Relaxed structures from a DFT study of an O vacancy near the interface of amorphous HfO2 on amorphous InGa3Zn2O8

They can include metastable forms and reference structures, such as a clean host or a free molecule. Learned potentials proposed many of the starting structures, and made any amorphous part.

A reaction's end (Ga30H2Hf40In10O159Zn20, charge +2), relaxed in r2SCAN:
261
Lattice="11 0 0 0 11 0 0 0 25.96" pbc="T T T"
Ga 0.905 4.785 0.251
O 0.666 1.283 0.367
Ga 1.867 9.293 0.564
O 4.577 5.676 0.734
O 4.326 10.959 0.663
O 0.652 7.937 0.781
O 3.526 8.418 0.913
Zn 4.808 1.855 1.014
O 10.304 5.77 0.98
In 9.747 2.421 1.086
O 7.705 9.939 1.328
Zn 7.303 0.834 1.713
O 1.882 5.476 1.716
O 7.23 5.843 1.708
Zn 7.136 7.942 1.798
In 9.807 9.825 1.828
O 1.057 10.319 1.919
Ga 1.43 1.277 2.112
O 6.26 2.601 2.149
Zn 5.768 4.555 2.125
Ga 4.542 9.754 2.104
O 3.189 2.004 2.181
O 0.623 3.031 2.349
Ga 0.546 6.749 2.291
O 9.115 7.782 2.299
O 9.354 0.854 2.464
Ga 8.936 5.572 2.538
In 3.499 6.761 2.474
O 8.92 3.692 2.565
Zn 2.698 3.815 2.726
O 5.277 8.065 2.857
O 5.789 0.049 2.988
O 1.73 7.851 3.171
O 4.284 4.917 3.397
O 3.365 10.143 3.475
O 10.617 5.782 3.581
Zn 4.072 0.984 3.715
Zn 7.588 2.829 3.651
Ga 1.516 9.662 3.723
Ga 0.213 4.055 3.867
O 1.186 0.758 4.032
O 10.323 9.658 3.987
O 8.182 6.083 4.261
In 10.098 0.808 4.496
In 9.098 7.962 4.469
Ga 6.777 10.667 4.471
O 1.938 4.261 4.571
Ga 5.482 7.916 4.71
O 7.14 8.905 4.69
O 8.028 1.024 4.913
O 3.483 6.929 4.884
O 10.281 2.968 5.019
O 6.613 3.587 5.087
Ga 3.484 5.086 5.171
O 3.695 1.969 5.261
Ga 7.212 5.227 5.516
O 1.635 9.381 5.594
O 5.895 6.468 5.721
O 5.892 0.276 5.967
In 1.899 1.261 5.987
Zn 5.062 2.928 6.141
Ga 2.785 8.09 6.105
O 4.597 8.748 6.336
O 9.746 7.945 6.447
O 10.818 0.359 6.55
Ga 7.451 1.179 6.748
Zn 0.024 9.361 6.684
Ga 10.46 3.443 6.781
O 4.084 4.556 6.851
Ga 4.753 10.442 7.109
O 7.916 5.269 7.245
O 1.063 2.676 7.291
O 10.526 5.194 7.271
O 3.042 0.073 7.403
Zn 5.674 7.29 7.408
O 9.075 2.375 7.523
O 6.287 2.372 7.565
Ga 9.103 6.671 7.598
O 2.048 7.527 7.701
O 8.305 10.823 7.763
Ga 9.913 0.709 8.18
Zn 0.949 5.967 8.16
O 7.39 7.722 8.266
In 7.664 3.673 8.611
O 5.755 10.487 8.639
O 0.401 9.871 8.681
Ga 4.241 4.733 8.76
Zn 1.89 2.658 8.94
O 4.553 6.729 8.887
Ga 7.423 9.517 8.851
Ga 2.207 10.396 8.898
Zn 5.444 1.603 9.21
O 3.813 2.955 9.217
O 10.187 6.984 9.18
Ga 2.848 7.473 9.439
O 2.375 5.553 9.525
O 6.019 4.702 9.632
O 3.445 9.249 9.65
O 1.955 0.832 9.985
O 9.942 1.126 10.009
Ga 10.692 8.717 9.989
O 7.173 2.114 10.05
O 8.918 9.428 10.114
In 6.314 6.74 10.195
O 8.856 4.297 10.275
O 6.382 8.921 10.522
O 1.176 3.268 10.629
Ga 9.521 5.967 10.623
O 1.32 7.847 10.615
Ga 4.837 9.994 10.734
O 4.803 0.814 10.842
Ga 8.349 1.12 11.04
Zn 0.5 0.329 11.088
Ga 1.809 4.967 11.248
O 8.145 6.965 11.227
In 3.253 2.064 11.308
Zn 7.159 3.593 11.457
In 10.369 3.095 11.645
O 10.904 5.35 11.677
Ga 7.927 8.927 11.662
O 3.367 4.094 11.807
O 5.083 6.722 11.914
O 10.977 9.543 11.852
O 7.692 10.858 12.193
O 8.52 2.468 12.37
Ga 4.653 5.105 12.543
Ga 1.064 8.068 12.519
O 4.553 9.571 12.501
O 10.803 1.136 12.67
O 2.076 6.349 12.798
O 6.023 3.944 12.914
O 2.563 0.994 12.96
H 7.533 6.12 13.154
Zn 5.63 8.141 13.203
O 0.777 3.591 13.346
O 7.529 8.468 13.386
Zn 10.137 10.396 13.391
O 10.547 7.407 13.495
Zn 3.311 10.32 13.673
Hf 0.294 5.504 13.814
H 7.485 5.701 13.774
Hf 7.087 0.554 14.119
O 2.057 8.651 14.071
Hf 1.142 1.774 14.162
O 4.214 5.229 14.406
Zn 8.775 7.361 14.413
O 5.367 1.779 14.496
O 9.565 5.203 14.726
Hf 3.157 6.981 14.719
O 8.742 10.497 14.724
Hf 5.506 3.772 14.963
O 4.92 7.907 14.997
O 0.415 10.897 15.102
O 10.506 2.293 15.347
O 1.556 5.775 15.348
O 7.97 1.909 15.35
O 5.967 10.491 15.37
O 2.494 2.252 15.6
O 3.159 10.541 15.621
Hf 9.028 3.684 15.85
O 7.064 4.647 15.77
Hf 9.641 0.677 16.084
Hf 4.477 0.984 16.191
O 7.932 7.559 16.22
Hf 1.457 9.505 16.255
Hf 6.181 8.751 16.494
O 4.738 3.196 16.716
O 2.682 7.65 16.653
O 10.932 7.861 16.66
O 0.226 4.104 17.001
Hf 0.986 6.203 17.267
Hf 2.001 3.027 17.357
O 5.474 7.079 17.543
O 10.311 10.283 17.469
O 5.916 1.033 17.625
O 8.746 4.427 17.619
Hf 7.067 5.711 17.635
O 9.367 1.791 17.819
Hf 9.223 8.398 17.761
O 7.615 9.682 17.767
O 3.4 1.62 18.035
O 5.032 9.548 18.048
O 2.12 9.995 17.998
O 2.422 4.878 18.131
O 0.84 1.865 18.53
Hf 3.752 7.966 18.502
Hf 5.299 2.698 18.758
O 6.151 4.523 18.843
O 8.307 6.841 18.754
Hf 10.226 3.586 18.856
O 10.867 5.69 18.936
O 1.728 7.422 19.028
Hf 10.147 0.426 19.195
Hf 6.495 10.854 19.248
Hf 2.769 0.317 19.476
O 10.229 8.358 19.532
O 6.982 1.973 19.768
O 3.921 6.414 19.829
O 4.717 0.839 20.059
Hf 1.845 5.573 20.075
O 3.317 9.348 20.143
O 8.473 10.694 20.076
O 8.923 4.428 20.176
O 0.801 10.78 20.222
O 0.824 3.835 20.332
O 9.881 2.039 20.466
O 4.367 3.417 20.454
Hf 9.527 6.388 20.464
Hf 0.976 8.734 20.583
O 6.229 9.678 20.969
O 2.432 1.602 21.117
Hf 7.73 3.135 21.244
O 0.471 6.732 21.314
O 8.159 7.622 21.327
Hf 4.738 5.262 21.357
Hf 0.591 2.204 21.557
O 6.712 4.846 21.797
Hf 8.2 9.56 21.821
O 2.683 5.494 21.883
Hf 4.443 8.977 21.924
Hf 4.294 1.953 22.028
O 10.374 9.4 21.952
O 5.372 7.121 22.096
O 2.338 8.377 22.186
O 9.188 5.596 22.42
O 6.3 2.082 22.484
O 4.259 10.904 22.528
Hf 7.318 6.602 22.936
O 8.749 2.76 22.956
O 4.319 3.912 22.961
O 0.51 3.417 23.125
O 0.506 0.87 23.228
Hf 1.671 6.727 23.179
O 7.323 8.619 23.503
O 8.757 10.696 23.494
Hf 10.74 10.096 23.786
Hf 9.688 4.34 23.908
O 3.217 1.665 24.023
O 0.34 8.139 23.995
O 4.351 8.874 24.041
Hf 7.153 2.134 24.405
O 3.171 6.32 24.447
O 5.872 5.88 24.457
O 0.358 5.733 24.556
Hf 3.96 10.815 24.577
O 6.116 0.242 24.661
Hf 1.315 2.148 24.672
O 8.573 6.411 24.691
Hf 4.196 4.423 24.869
O 1.958 10.218 24.949
O 8.081 3.837 25.105
Hf 7.553 9.917 25.16
O 5.471 2.928 25.41
Hf 10.218 7.3 25.447
Hf 4.724 7.398 25.375
O 10.721 3.446 25.531
O 2.374 3.772 25.511
O 9.659 9.363 25.549
Zn 7.256 5.41 25.825
O 8.25 1.197 25.871
O 6.393 8.31 25.947

A reaction's end (Ga30H2Hf40In10O159Zn20, charge +2), relaxed in HSE06:
261
Lattice="11 0 0 0 11 0 0 0 25.96" pbc="T T T"
Ga 0.886 4.84 0.173
O 0.671 1.341 0.378
Ga 1.824 9.362 0.554
O 4.531 5.749 0.723
O 4.314 10.992 0.654
O 0.528 8.078 0.839
O 10.303 5.837 0.925
O 3.463 8.468 0.898
Zn 4.788 1.893 0.989
In 9.776 2.441 1.101
O 7.742 9.96 1.289
Zn 7.32 0.845 1.708
O 1.854 5.509 1.653
O 7.208 5.863 1.701
Zn 7.099 7.972 1.769
In 9.809 9.805 1.831
O 1.059 10.371 1.94
Ga 1.432 1.296 2.129
O 6.232 2.63 2.142
Zn 5.724 4.592 2.067
Ga 4.52 9.783 2.091
O 3.178 2.037 2.186
Ga 0.539 6.771 2.257
O 9.041 7.782 2.345
O 0.615 3.03 2.383
In 3.488 6.775 2.434
O 9.363 0.859 2.467
O 8.922 3.732 2.537
Ga 8.919 5.619 2.531
Zn 2.654 3.856 2.699
O 5.233 8.086 2.855
O 5.804 0.055 2.991
O 1.749 7.848 3.146
O 4.256 4.941 3.376
O 10.619 5.794 3.534
O 3.362 10.179 3.47
Zn 7.562 2.904 3.606
Zn 4.085 1.023 3.692
Ga 1.533 9.656 3.715
Ga 0.193 4.074 3.875
O 10.309 9.643 3.986
O 1.179 0.755 4.06
O 8.217 6.05 4.302
In 10.097 0.804 4.492
In 9.05 7.967 4.485
Ga 6.761 10.656 4.488
O 1.927 4.292 4.563
Ga 5.445 7.885 4.708
O 7.096 8.888 4.693
O 3.498 6.931 4.91
O 8.046 0.958 4.96
O 10.274 2.977 5.026
O 6.648 3.566 5.119
Ga 3.486 5.082 5.16
O 3.728 1.933 5.293
Ga 7.234 5.209 5.553
O 1.629 9.339 5.585
O 5.915 6.453 5.72
O 5.91 0.235 6.018
In 1.926 1.216 5.974
Ga 2.784 8.072 6.133
Zn 5.099 2.904 6.17
O 9.732 7.911 6.45
O 4.594 8.721 6.372
O 10.809 0.339 6.559
Zn 10.998 9.348 6.645
Ga 7.477 1.123 6.773
Ga 10.502 3.411 6.786
O 4.108 4.539 6.842
Ga 4.752 10.41 7.139
O 1.111 2.641 7.255
O 10.536 5.143 7.343
O 7.92 5.24 7.301
O 3.031 0.019 7.405
Zn 5.699 7.27 7.408
O 6.351 2.34 7.603
O 9.137 2.351 7.572
Ga 9.104 6.655 7.625
O 2.062 7.498 7.729
O 8.312 10.811 7.85
Ga 9.951 0.666 8.216
Zn 0.941 5.957 8.232
O 7.396 7.709 8.272
In 7.74 3.609 8.64
O 0.368 9.847 8.677
O 5.743 10.466 8.686
Ga 4.281 4.701 8.754
Zn 1.979 2.596 8.876
O 4.593 6.66 8.895
Ga 7.423 9.474 8.888
Ga 2.177 10.342 8.89
Zn 5.495 1.561 9.247
O 3.884 2.927 9.198
O 10.167 6.941 9.218
Ga 2.865 7.44 9.459
O 2.41 5.559 9.579
O 3.443 9.213 9.64
O 6.095 4.627 9.688
O 1.961 0.79 9.956
Ga 10.684 8.712 10.007
O 9.984 1.122 10.052
O 7.248 2.037 10.112
In 6.282 6.689 10.242
O 8.916 9.376 10.155
O 8.895 4.147 10.431
O 6.377 8.872 10.54
O 1.329 3.24 10.577
O 1.298 7.875 10.635
Ga 9.527 5.898 10.665
Ga 4.835 9.975 10.723
O 4.814 0.807 10.901
Ga 8.406 0.962 11.041
O 8.12 6.865 11.196
Zn 0.659 0.334 11.284
In 3.234 2.05 11.288
Ga 1.906 4.931 11.313
Zn 6.994 3.553 11.399
In 10.501 3.11 11.514
O 10.976 5.288 11.597
Ga 7.922 8.811 11.689
O 3.486 4.05 11.811
O 5.034 6.67 11.928
O 10.97 9.576 11.928
O 7.777 10.722 12.22
Ga 0.995 8.009 12.525
O 4.495 9.526 12.468
O 10.588 1.309 12.618
O 8.018 2.16 12.637
Ga 4.696 5.069 12.66
O 2.317 0.884 12.793
O 2.028 6.278 12.819
O 6.141 4.012 13.014
H 8.584 2.714 13.199
O 0.946 3.568 13.224
Zn 5.596 8.115 13.194
O 10.462 7.248 13.359
O 7.52 8.269 13.376
Zn 9.999 10.492 13.352
H 9.454 4.196 13.598
Zn 3.188 10.258 13.573
Hf 0.203 5.38 13.803
Hf 7.073 0.715 14.108
O 1.958 8.589 14.064
Hf 1.132 1.814 14.193
O 4.274 5.18 14.498
Zn 8.834 7.372 14.486
Hf 3.086 6.895 14.721
O 8.643 10.628 14.734
O 5.331 1.825 14.809
O 4.846 7.86 14.968
Hf 5.69 3.837 15.095
O 0.303 10.944 15.055
O 10.462 2.38 15.259
O 1.582 5.616 15.29
O 5.988 10.427 15.251
O 7.946 2.074 15.361
O 10.045 5.645 15.519
O 2.988 10.638 15.462
O 2.345 2.52 15.573
O 7.282 4.909 15.608
Hf 9.089 3.882 15.889
Hf 9.598 0.789 16.074
O 7.949 7.728 16.169
Hf 1.355 9.482 16.186
Hf 4.585 0.549 16.316
Hf 6.142 8.68 16.398
O 2.542 7.664 16.567
O 10.863 7.968 16.658
Hf 0.642 6.102 17.033
O 0.049 3.938 17.11
O 5.357 3.916 17.076
Hf 1.919 3.038 17.389
O 10.153 10.305 17.425
O 4.749 9.735 17.548
O 5.444 7.153 17.588
O 6.027 1.128 17.653
O 8.473 4.235 17.73
Hf 6.829 5.559 17.776
Hf 9.085 8.421 17.775
O 3.54 1.774 17.878
O 9.447 1.787 17.855
O 7.418 9.618 17.894
O 2.108 10.002 17.896
O 2.23 4.959 17.977
Hf 3.588 8.078 18.396
O 1.023 1.603 18.499
O 8.21 6.778 18.696
Hf 5.33 2.772 18.814
Hf 10.077 3.58 18.935
O 10.746 5.713 18.885
O 1.636 7.538 19.034
Hf 10.22 0.386 19.172
Hf 6.574 10.992 19.299
Hf 2.74 0.39 19.35
O 6.135 4.697 19.421
O 10.104 8.385 19.549
O 3.813 6.44 19.659
O 6.994 2.065 19.822
Hf 1.781 5.647 19.927
O 4.709 0.902 19.976
O 3.436 9.421 20.018
O 8.495 10.773 20.088
O 0.849 3.807 20.181
O 0.847 10.714 20.2
O 8.908 4.462 20.296
O 9.98 2.013 20.416
O 4.228 3.409 20.417
Hf 9.443 6.45 20.45
Hf 0.889 8.722 20.576
O 6.231 9.769 20.936
O 2.419 1.556 21.079
Hf 4.731 5.317 21.164
Hf 7.579 3.288 21.321
O 0.392 6.726 21.284
O 8.089 7.672 21.328
Hf 0.626 2.253 21.52
O 2.662 5.561 21.739
Hf 8.175 9.613 21.815
Hf 4.434 9.037 21.851
Hf 4.24 1.997 22.012
O 6.62 4.922 21.98
O 5.31 7.175 21.988
O 10.326 9.419 21.957
O 2.329 8.399 22.071
O 6.237 2.145 22.514
O 9.11 5.69 22.481
O 4.269 10.953 22.514
O 8.712 2.796 22.912
O 4.25 3.964 22.887
Hf 7.243 6.685 22.957
O 0.503 3.459 23.085
Hf 1.672 6.75 23.084
O 0.479 0.922 23.212
O 7.196 8.727 23.456
O 8.736 10.731 23.489
Hf 9.693 4.344 23.84
Hf 10.73 10.139 23.77
O 3.194 1.699 23.996
O 0.407 8.198 23.98
O 4.284 8.914 23.997
Hf 7.121 2.212 24.423
O 3.132 6.353 24.398
O 0.327 5.775 24.483
O 5.811 5.97 24.463
Hf 3.96 10.849 24.552
O 6.114 0.307 24.687
Hf 1.301 2.175 24.663
O 8.479 6.673 24.735
Hf 4.169 4.486 24.772
O 8.048 3.966 25.003
O 1.94 10.3 24.953
Hf 7.536 9.943 25.13
O 5.44 3.007 25.398
O 2.351 3.821 25.446
Hf 10.228 7.347 25.388
Hf 4.653 7.462 25.361
O 10.697 3.483 25.509
O 9.654 9.415 25.499
Zn 7.258 5.517 25.796
O 8.238 1.33 25.894
O 6.299 8.401 25.954

A reaction's end (Ga30H2Hf40In10O159Zn20, charge +2), relaxed in HSE06:
261
Lattice="11 0 0 0 11 0 0 0 25.96" pbc="T T T"
Ga 0.904 4.839 0.183
O 0.684 1.341 0.382
Ga 1.835 9.366 0.564
O 4.549 5.748 0.736
O 4.323 10.997 0.651
O 0.534 8.087 0.846
O 10.316 5.834 0.925
O 3.474 8.473 0.906
Zn 4.807 1.893 1.009
In 9.79 2.455 1.102
O 7.76 9.979 1.279
Zn 7.338 0.862 1.694
O 1.865 5.52 1.659
O 7.216 5.866 1.701
Zn 7.114 7.982 1.767
In 9.822 9.817 1.823
O 1.069 10.382 1.943
Ga 1.438 1.304 2.137
O 6.262 2.631 2.141
Zn 5.744 4.59 2.095
Ga 4.526 9.79 2.092
O 3.186 2.039 2.185
Ga 0.545 6.779 2.263
O 9.05 7.791 2.335
O 0.623 3.045 2.371
O 9.373 0.873 2.459
O 8.935 3.743 2.543
Ga 8.919 5.63 2.54
In 3.493 6.781 2.456
Zn 2.66 3.856 2.705
O 5.245 8.094 2.85
O 5.801 0.064 2.966
O 1.747 7.865 3.144
O 4.256 4.936 3.377
O 10.617 5.806 3.536
O 3.366 10.182 3.472
Zn 7.591 2.883 3.626
Zn 4.078 1.02 3.706
Ga 1.53 9.672 3.719
Ga 0.182 4.08 3.867
O 10.305 9.662 3.97
O 1.177 0.774 4.063
O 8.207 6.076 4.296
In 10.091 0.806 4.492
In 9.056 7.986 4.479
Ga 6.76 10.674 4.461
O 1.912 4.297 4.557
Ga 5.458 7.912 4.704
O 7.106 8.912 4.679
O 8.027 1 4.925
O 3.485 6.933 4.88
O 10.262 2.977 5.013
O 6.63 3.592 5.093
Ga 3.469 5.091 5.154
O 3.697 1.985 5.265
Ga 7.216 5.231 5.539
O 1.612 9.348 5.578
O 5.898 6.474 5.713
O 5.873 0.267 5.962
In 1.905 1.287 5.981
Zn 5.074 2.94 6.143
Ga 2.772 8.079 6.098
O 4.578 8.738 6.334
O 9.723 7.942 6.441
O 10.791 0.356 6.56
Ga 7.427 1.161 6.742
Zn 0.004 9.361 6.672
Ga 10.441 3.435 6.775
O 4.075 4.56 6.834
Ga 4.737 10.428 7.101
O 1.052 2.675 7.273
O 10.503 5.18 7.27
O 7.902 5.255 7.277
O 3.021 0.056 7.374
Zn 5.656 7.277 7.409
O 9.065 2.382 7.542
O 6.288 2.355 7.575
Ga 9.078 6.675 7.597
O 2.045 7.489 7.682
O 8.271 10.824 7.78
Zn 0.931 5.951 8.144
Ga 9.873 0.713 8.168
O 7.378 7.721 8.237
In 7.648 3.652 8.643
O 5.735 10.464 8.634
Ga 4.229 4.71 8.745
O 0.392 9.832 8.68
Ga 7.403 9.489 8.847
Zn 1.871 2.637 8.929
O 4.538 6.704 8.896
Ga 2.186 10.373 8.864
Zn 5.431 1.578 9.221
O 3.797 2.934 9.209
O 10.17 6.958 9.178
Ga 2.827 7.445 9.42
O 2.361 5.52 9.516
O 5.999 4.675 9.604
O 3.42 9.222 9.598
O 1.948 0.805 9.956
O 9.898 1.097 10.006
Ga 10.676 8.691 9.987
O 7.143 2.104 10.083
O 8.894 9.414 10.122
In 6.273 6.686 10.211
O 8.829 4.233 10.358
O 6.347 8.868 10.508
O 1.139 3.229 10.614
Ga 9.517 5.921 10.612
O 1.314 7.814 10.607
Ga 4.804 9.946 10.703
O 4.774 0.764 10.848
Zn 0.479 0.322 11.047
Ga 8.304 1.047 11.02
O 8.132 6.939 11.136
Ga 1.797 4.909 11.227
In 3.232 2.033 11.278
Zn 7.15 3.519 11.544
Ga 7.892 8.883 11.648
In 10.338 3.044 11.664
O 10.91 5.326 11.653
O 3.351 4.046 11.813
O 10.993 9.534 11.828
O 5.13 6.571 11.963
O 7.604 10.814 12.178
O 8.476 2.322 12.428
O 4.43 9.42 12.424
Ga 1.065 8.04 12.496
O 10.86 1.154 12.649
Ga 4.655 4.977 12.626
O 2.089 6.318 12.816
H 7.778 5.895 12.892
O 2.595 1.021 12.966
O 6.002 3.796 13.03
Zn 5.615 8.083 13.161
O 0.728 3.581 13.302
O 7.529 8.336 13.344
O 10.549 7.368 13.42
Zn 10.191 10.43 13.362
H 7.763 5.418 13.473
Zn 3.277 10.299 13.589
Hf 0.305 5.488 13.793
Hf 7.158 0.696 14.082
O 2.009 8.613 14.082
Hf 1.193 1.812 14.18
Zn 8.8 7.278 14.381
O 4.229 5.174 14.474
O 8.754 10.607 14.634
Hf 3.131 6.918 14.703
O 5.395 1.776 14.86
O 9.657 5.273 14.859
O 4.901 7.85 14.968
Hf 5.566 3.792 15.148
O 0.412 10.917 15.091
O 10.547 2.324 15.348
O 6.108 10.41 15.253
O 8.034 1.986 15.382
O 1.531 5.745 15.359
O 2.437 2.601 15.541
O 3.079 10.574 15.513
O 7.19 4.751 15.712
Hf 9.078 3.734 15.953
Hf 9.667 0.715 16.056
O 8.011 7.66 16.143
Hf 1.43 9.466 16.185
Hf 4.667 0.515 16.333
Hf 6.224 8.641 16.382
O 2.646 7.637 16.613
O 10.914 7.877 16.667
O 5.244 3.886 17.136
O 0.108 4.079 17.081
Hf 0.931 6.216 17.259
Hf 1.957 3.041 17.352
O 10.207 10.26 17.432
O 5.511 7.128 17.603
O 4.855 9.707 17.59
O 6.076 1.124 17.666
O 9.493 1.803 17.817
O 8.548 4.265 17.774
Hf 6.859 5.506 17.8
Hf 9.138 8.357 17.768
O 3.552 1.72 17.864
O 7.496 9.583 17.866
O 2.148 9.964 17.921
O 2.368 4.895 18.08
Hf 3.697 8.057 18.433
O 1.036 1.638 18.484
O 8.248 6.749 18.714
Hf 5.327 2.733 18.846
Hf 10.168 3.603 18.941
O 10.836 5.698 18.956
O 1.706 7.445 18.999
Hf 10.241 0.4 19.148
Hf 2.766 0.381 19.348
Hf 6.606 10.952 19.279
O 6.209 4.622 19.457
O 10.177 8.331 19.542
O 3.892 6.443 19.728
O 7.018 2.018 19.831
O 4.728 0.879 19.971
Hf 1.861 5.586 20.04
O 3.451 9.398 20.035
O 8.534 10.744 20.066
O 0.905 3.786 20.242
O 0.86 10.712 20.182
O 8.989 4.446 20.327
O 10.013 2.01 20.402
O 4.239 3.406 20.45
Hf 9.495 6.439 20.483
Hf 0.938 8.717 20.569
O 6.26 9.747 20.921
O 2.448 1.526 21.089
Hf 4.801 5.299 21.223
Hf 7.612 3.271 21.293
O 0.466 6.717 21.308
O 8.134 7.668 21.338
Hf 0.648 2.199 21.536
O 2.733 5.56 21.823
Hf 8.21 9.607 21.807
Hf 4.471 9.027 21.874
O 10.383 9.4 21.947
Hf 4.264 1.989 22.038
O 6.689 4.921 22
O 5.356 7.168 22.021
O 2.358 8.406 22.082
O 6.267 2.143 22.506
O 9.171 5.72 22.519
O 4.314 10.943 22.523
O 8.746 2.784 22.889
O 4.311 3.956 22.921
Hf 7.281 6.697 22.985
O 0.545 3.433 23.086
Hf 1.704 6.769 23.129
O 0.51 0.908 23.224
O 7.203 8.747 23.44
O 8.777 10.718 23.472
Hf 9.741 4.313 23.818
Hf 10.763 10.127 23.774
O 3.222 1.69 23.996
O 0.436 8.197 24.003
O 4.298 8.904 24.009
Hf 7.137 2.225 24.419
O 3.151 6.357 24.44
O 0.347 5.772 24.491
O 5.834 5.973 24.478
Hf 3.983 10.84 24.563
O 6.14 0.315 24.688
Hf 1.331 2.169 24.677
Hf 4.197 4.491 24.807
O 8.467 6.738 24.768
O 8.08 3.982 24.974
O 1.958 10.3 24.958
Hf 7.562 9.95 25.124
O 5.468 3.009 25.413
Hf 10.241 7.342 25.401
Hf 4.677 7.461 25.388
O 10.721 3.481 25.505
O 2.375 3.815 25.46
O 9.679 9.424 25.497
Zn 7.29 5.511 25.803
O 8.266 1.345 25.875
O 6.314 8.423 25.955
